Relaxed structures from a DFT study of one Ta atom on free-standing monolayer 1H-WS2 with one S vacancy in the upper face

They can include metastable forms and reference structures, such as a clean host or a free molecule. Learned potentials proposed many of the starting structures, and made any amorphous part.

A slab (S53TaW27, net moment 3 μB), relaxed in r2SCAN+rVV10:
81
Lattice="14.2655 8.2362 0 -14.2655 8.2362 0 0 0 17" pbc="T T F"
S -0.107 0.538 6.405
S 1.888 13.378 6.683
S -11.192 8.212 6.842
S -1.658 2.941 6.886
S 1.624 2.95 6.857
S 4.898 13.619 6.931
S 4.749 2.762 6.992
S -3.202 5.537 7.039
S -0.01 5.613 6.993
S 3.193 5.559 7.044
S -7.945 8.216 6.995
S -6.316 5.447 7.057
S 6.343 5.498 7.094
S 11.087 8.141 7.112
S -4.783 8.238 7.058
S 4.797 8.229 7.113
S 7.97 8.22 7.146
S -1.611 8.272 7.072
S 1.593 8.268 7.082
S 3.23 10.872 7.062
S 6.386 10.916 7.093
S 9.506 10.922 7.087
S -6.351 10.98 7.077
S -3.179 11.015 7.142
S -0.07 10.971 7.096
S -4.758 13.698 7.136
W 0.665 15.181 7.506
S -1.385 13.886 7.557
W 1.428 1.123 8.312
W -1.479 1.077 8.375
W 3.246 14.528 8.367
W -0.005 3.74 8.48
W -9.595 9.13 8.491
W 6.299 3.637 8.616
W -3.18 3.693 8.583
W 3.151 3.688 8.55
W -7.938 6.379 8.571
W -4.774 6.407 8.621
W -1.604 6.431 8.604
W 1.581 6.428 8.609
W -6.396 9.127 8.604
W -3.215 9.135 8.647
W 1.59 11.815 8.559
W 4.786 11.874 8.606
W 7.944 11.87 8.649
W 4.754 6.403 8.658
W 7.911 6.375 8.694
W -0.013 9.149 8.652
W 3.194 9.125 8.667
W 6.371 9.128 8.695
W 9.581 9.123 8.679
W -4.804 11.872 8.698
W -1.608 11.82 8.778
W -3.285 14.545 8.82
Ta -0.67 15.274 9.6
S 1.426 13.874 9.792
S -11.324 8.213 9.891
S 1.507 2.733 10.059
S -1.516 2.762 10.056
S -0.013 5.487 10.135
S -8.05 8.223 10.109
S -9.591 10.909 10.11
S 4.7 13.747 10.116
S -4.702 2.743 10.205
S 6.292 5.441 10.221
S -6.367 5.493 10.177
S -3.175 5.495 10.173
S 3.139 5.464 10.174
S -4.823 8.216 10.19
S -1.612 8.22 10.199
S 1.577 8.219 10.209
S 4.766 8.216 10.247
S 11.414 8.26 10.211
S -6.427 10.923 10.2
S 0.047 10.956 10.235
S 3.173 11.001 10.177
S 6.348 10.987 10.22
S 9.377 5.425 10.324
S 7.98 8.223 10.255
S -3.249 10.882 10.264
S -1.892 13.462 10.595

A slab (S53TaW27, net moment 5 μB), relaxed in r2SCAN+rVV10:
81
Lattice="14.2655 8.2362 0 -14.2655 8.2362 0 0 0 17" pbc="T T F"
S -0.018 0.058 6.742
S -1.755 13.644 6.812
S 1.719 13.645 6.812
S -11.068 8.234 6.931
S 11.033 8.233 6.932
S 4.735 2.741 7.005
S -1.6 2.754 6.968
S 1.565 2.755 6.967
S -6.33 5.474 7.019
S -3.179 5.476 7.027
S -0.018 5.494 7.013
S 3.144 5.477 7.026
S 6.294 5.474 7.019
S 9.421 5.455 6.969
S -7.924 8.225 7.007
S -4.766 8.216 7.03
S -1.604 8.221 7.026
S 1.569 8.222 7.025
S 4.73 8.216 7.03
S 7.889 8.225 7.007
S -3.2 10.944 7
S 3.164 10.945 7
S -6.371 10.957 7.014
S -0.018 10.955 6.98
S 6.336 10.957 7.015
S 9.495 10.976 7.006
S 4.808 13.691 6.969
Ta -0.018 14.6 8.188
W -0.017 3.638 8.543
W -11.07 6.41 8.468
W 11.035 6.41 8.468
W -12.742 9.074 8.455
W -9.532 9.139 8.549
W 9.497 9.139 8.549
W 12.708 9.073 8.456
W -1.597 11.907 8.514
W 1.561 11.908 8.514
W -3.174 3.628 8.569
W 3.139 3.629 8.568
W -7.925 6.39 8.566
W -4.759 6.387 8.595
W -1.597 6.391 8.589
W 1.562 6.391 8.589
W 4.724 6.387 8.594
W 7.889 6.39 8.567
W -6.356 9.135 8.585
W -3.185 9.141 8.588
W -0.018 9.15 8.577
W 3.15 9.142 8.588
W 6.321 9.135 8.585
W -7.952 11.879 8.58
W -4.779 11.883 8.559
W 4.743 11.883 8.559
W 7.916 11.879 8.581
S -1.567 13.863 10.029
S 1.531 13.865 10.029
S -1.555 2.638 10.085
S 1.521 2.639 10.084
S -6.354 5.473 10.147
S -3.171 5.452 10.15
S -0.017 5.451 10.139
S 3.135 5.452 10.149
S 6.319 5.473 10.146
S 9.505 5.491 10.095
S -11.173 8.198 10.066
S -7.959 8.221 10.132
S -1.595 8.232 10.15
S 1.56 8.232 10.149
S 7.923 8.221 10.132
S 11.138 8.197 10.067
S -9.544 10.952 10.132
S -6.355 10.972 10.14
S -3.164 11.008 10.116
S -0.018 11.019 10.099
S 3.128 11.009 10.116
S 6.319 10.973 10.14
S 9.509 10.952 10.133
S 4.724 13.728 10.095
S -4.768 8.225 10.154
S 4.733 8.226 10.154
W -0.015 16.009 10.258

A slab (S53TaW27, net moment 3 μB), relaxed in r2SCAN+rVV10:
81
Lattice="14.2655 8.2362 0 -14.2655 8.2362 0 0 0 17" pbc="T T F"
S -0.025 0.122 5.799
S 1.568 13.718 5.93
S -1.633 2.803 5.986
S 1.589 2.781 5.992
S -0.028 5.543 6.045
S -11.12 8.239 6.032
S 11.064 8.283 6.006
S -0.055 10.993 6.045
S 3.226 10.979 5.998
S -1.637 13.72 5.985
S -4.786 2.787 6.071
S 4.743 2.759 6.087
S -9.571 5.545 6.08
S -6.378 5.536 6.098
S -3.208 5.54 6.079
S 3.161 5.514 6.067
S 6.331 5.506 6.093
S 9.497 5.529 6.085
S 4.76 8.245 6.071
S -7.956 8.268 6.105
S -4.783 8.276 6.115
S -1.603 8.277 6.093
S 1.558 8.263 6.058
S 7.913 8.263 6.077
S -6.357 11.009 6.113
S -3.195 11.011 6.098
S 6.337 11.016 6.075
Ta -0.02 14.808 7.405
W -1.542 0.944 7.48
W 1.481 0.921 7.49
W 1.594 11.887 7.517
W -6.361 3.696 7.646
W -3.184 3.689 7.616
W -0.02 3.672 7.559
W 3.138 3.672 7.619
W -1.605 6.433 7.637
W 1.566 6.428 7.62
W 4.739 6.425 7.643
W 11.123 6.479 7.595
W -9.572 9.164 7.642
W 0.002 9.188 7.636
W 3.16 9.171 7.607
W 6.332 9.181 7.639
W 9.512 9.189 7.622
W -1.6 11.942 7.635
W 4.728 11.931 7.615
W 3.023 14.651 7.607
W 6.314 3.683 7.663
W -7.98 6.438 7.657
W -4.784 6.437 7.664
W 7.916 6.441 7.651
W -6.374 9.181 7.677
W -3.184 9.192 7.67
W -4.761 11.94 7.665
S -1.549 2.703 9.116
S 1.502 2.689 9.12
S -11.292 8.236 9.131
S 11.203 8.302 9.127
S 3.148 11.017 9.148
S -4.756 2.774 9.193
S 4.698 2.757 9.207
S -6.385 5.52 9.219
S -3.179 5.502 9.203
S -0.015 5.479 9.166
S 3.135 5.498 9.19
S 6.323 5.522 9.215
S 9.54 5.563 9.194
S -7.994 8.26 9.225
S -4.775 8.267 9.232
S -1.581 8.263 9.207
S 1.585 8.255 9.185
S 4.736 8.267 9.193
S 7.933 8.278 9.203
S -6.359 11.022 9.23
S -3.173 11.034 9.224
S 6.31 11.019 9.195
S -1.526 13.82 9.244
S 4.636 13.763 9.178
S -0.018 11.065 9.251
W 0.81 13.364 9.527
S 1.919 14.083 11.201
